Relaxed structures: I4/mmm In(101) on Fm-3m InTe(111)

7 cells of In(101) on 4 of InTe(111), with [12-1] along [10-1]; the film is strained by +0.2% and −0.4% in the plane and +0.4% along its normal. The learned potential PET-MAD placed the film on the substrate, for up to three pairs of terminations. DFT then relaxed up to 6 Å on each side of the interface, with the rest of the substrate held and the rest of the film rigid, and the same atoms of each slab alone.

The interface (In51Te16), relaxed in r2SCAN+rVV10:
67
Lattice="8.7645 0 0 -4.3823 7.5903 0 0 0 40.32" pbc="T T F"
Te 2.189 1.25 7.372
Te 6.571 1.25 7.372
Te -0.002 5.045 7.372
Te 4.38 5.045 7.372
In 2.191 3.779 8.754
In 6.573 3.779 8.754
In 0 7.574 8.754
In 4.382 7.574 8.754
Te -0.002 2.534 10.849
Te 4.381 2.534 10.849
Te -2.193 6.329 10.849
Te 2.189 6.329 10.849
In 2.191 1.265 12.515
In 6.573 1.265 12.515
In 0 5.06 12.515
In 4.382 5.06 12.515
Te 0 0 14.304
Te 4.382 0 14.304
Te -2.191 3.795 14.304
Te 2.191 3.795 14.304
In 0.004 2.517 16.122
In 4.389 2.529 16.074
In -2.175 6.319 16.148
In 2.207 6.293 16.131
Te 6.583 1.24 18.023
Te 2.248 1.272 18.01
Te 0.05 5.011 18.036
Te 4.409 5.008 18.017
In -4.32 7.56 19.537
In -2.073 3.719 19.794
In 2.25 3.763 19.824
In 0.028 7.525 19.808
In -0.178 2.953 22.135
In 2.837 1.784 22.209
In 5.991 1.037 22.281
In 5.031 4.159 22.275
In 2.093 5.482 22.337
In -1.114 6.096 22.264
In -4.095 7.357 22.398
In 3.772 0.543 24.904
In 6.354 2.953 24.869
In 3.129 3.791 24.902
In 0.083 4.96 24.929
In 0.626 1.752 24.97
In 2.472 7.268 25.044
In -3.182 6.111 25.058
In 1.582 0.571 27.676
In 7.216 1.655 27.676
In 4.086 2.739 27.676
In 0.956 3.824 27.676
In -2.174 4.908 27.676
In 3.46 5.992 27.676
In 0.33 7.077 27.676
In 8.455 0.219 30.316
In 5.325 1.303 30.316
In 2.195 2.387 30.316
In -0.936 3.471 30.316
In 4.699 4.556 30.316
In 1.569 5.64 30.316
In -1.562 6.724 30.316
In 3.438 0.959 33.026
In 0.308 2.043 33.026
In 5.942 3.127 33.026
In 2.812 4.212 33.026
In -0.318 5.296 33.026
In -3.448 6.38 33.026
In 2.186 7.465 33.026

The strained slab of I4/mmm In(101) alone (In35), relaxed in r2SCAN+rVV10:
35
Lattice="8.7645 0 0 -4.3823 7.5903 0 0 0 24" pbc="T T F"
In 5.909 0.812 6.671
In 2.779 1.896 6.671
In -0.35 2.98 6.671
In 5.283 4.064 6.67
In 2.153 5.149 6.67
In -0.977 6.233 6.671
In -4.108 7.318 6.668
In 3.899 0.557 9.344
In 0.768 1.64 9.343
In 6.403 2.726 9.344
In 3.272 3.81 9.343
In 0.142 4.894 9.344
In -2.989 5.979 9.343
In 2.647 7.063 9.343
In 1.979 0.242 11.989
In 7.614 1.327 11.989
In 4.484 2.411 11.989
In 1.353 3.495 11.989
In -1.777 4.58 11.989
In 3.857 5.664 11.989
In 0.727 6.748 11.989
In 5.722 0.975 14.63
In 2.592 2.059 14.63
In -0.538 3.143 14.63
In 5.096 4.228 14.63
In 1.966 5.312 14.63
In -1.164 6.396 14.63
In -4.294 7.481 14.63
In 3.836 0.63 17.339
In 0.705 1.715 17.339
In 6.34 2.799 17.339
In 3.209 3.884 17.339
In 0.079 4.968 17.339
In -3.051 6.052 17.339
In 2.583 7.136 17.339

The interface (In51Te16), relaxed in r2SCAN+rVV10:
67
Lattice="8.7645 0 0 -4.3823 7.5903 0 0 0 40.32" pbc="T T F"
In 0.006 2.531 7.126
In 4.389 2.531 7.126
In -2.185 6.326 7.126
In 2.197 6.326 7.126
Te 2.192 1.264 9.072
Te 6.574 1.264 9.072
Te 0.001 5.059 9.072
Te 4.383 5.059 9.072
In -2.189 3.793 10.873
In 2.193 3.793 10.873
In -4.38 7.588 10.873
In 0.002 7.588 10.873
Te 0 2.53 12.698
Te 4.382 2.53 12.698
Te -2.191 6.325 12.698
Te 2.191 6.325 12.698
In 2.191 1.265 14.487
In 6.573 1.265 14.487
In 0 5.06 14.487
In 4.382 5.06 14.487
Te 4.378 0.008 16.207
Te 8.751 0.009 16.207
Te 2.179 3.801 16.213
Te 6.558 3.799 16.209
In 0.047 2.47 18.134
In 4.396 2.503 18.132
In -2.126 6.299 18.116
In 2.229 6.319 18.15
Te 0.051 5.022 19.698
Te 4.429 5.034 19.677
Te 2.228 1.21 19.754
Te 6.596 1.254 19.771
In 4.32 1.287 22.412
In -1.895 3.495 22.37
In -2.586 6.669 22.414
In 7.56 0.064 22.545
In 1.111 2.438 22.506
In 3.583 4.417 22.543
In 0.586 5.799 22.604
In 2.212 1.049 25.12
In -0.928 2.103 25.198
In 4.787 3.249 25.169
In 1.553 4.331 25.247
In -1.524 5.402 25.179
In 5.301 0.083 25.263
In 4.087 6.446 25.273
In 0.124 0.885 27.89
In 5.758 1.97 27.89
In 2.628 3.054 27.89
In -0.502 4.138 27.89
In 5.132 5.223 27.89
In 2.002 6.307 27.89
In -1.129 7.391 27.89
In 6.997 0.533 30.53
In 3.866 1.618 30.53
In 0.736 2.702 30.53
In 6.371 3.786 30.53
In 3.24 4.871 30.53
In 0.11 5.955 30.53
In -3.02 7.039 30.53
In 5.11 0.189 33.24
In 1.98 1.274 33.24
In -1.15 2.358 33.24
In 4.484 3.442 33.24
In 1.354 4.527 33.24
In -1.776 5.611 33.24
In 3.858 6.695 33.24
